Relaxed crystal structures

V2O5 (C2/m), no spin, relaxed in r2SCAN+rVV10:
{"group": "C2/m", "cell": {"a": 11.103, "b": 3.567, "c": 6.601, "beta": 135.23}, "sites": [["V", "4i", 0.203, 0, 0.1254], ["O", "2a", 0, 0, 0], ["O", "4i", 0.3441, 0, 0.4631], ["O", "4i", 0.3053, 0, -0.0273]]}
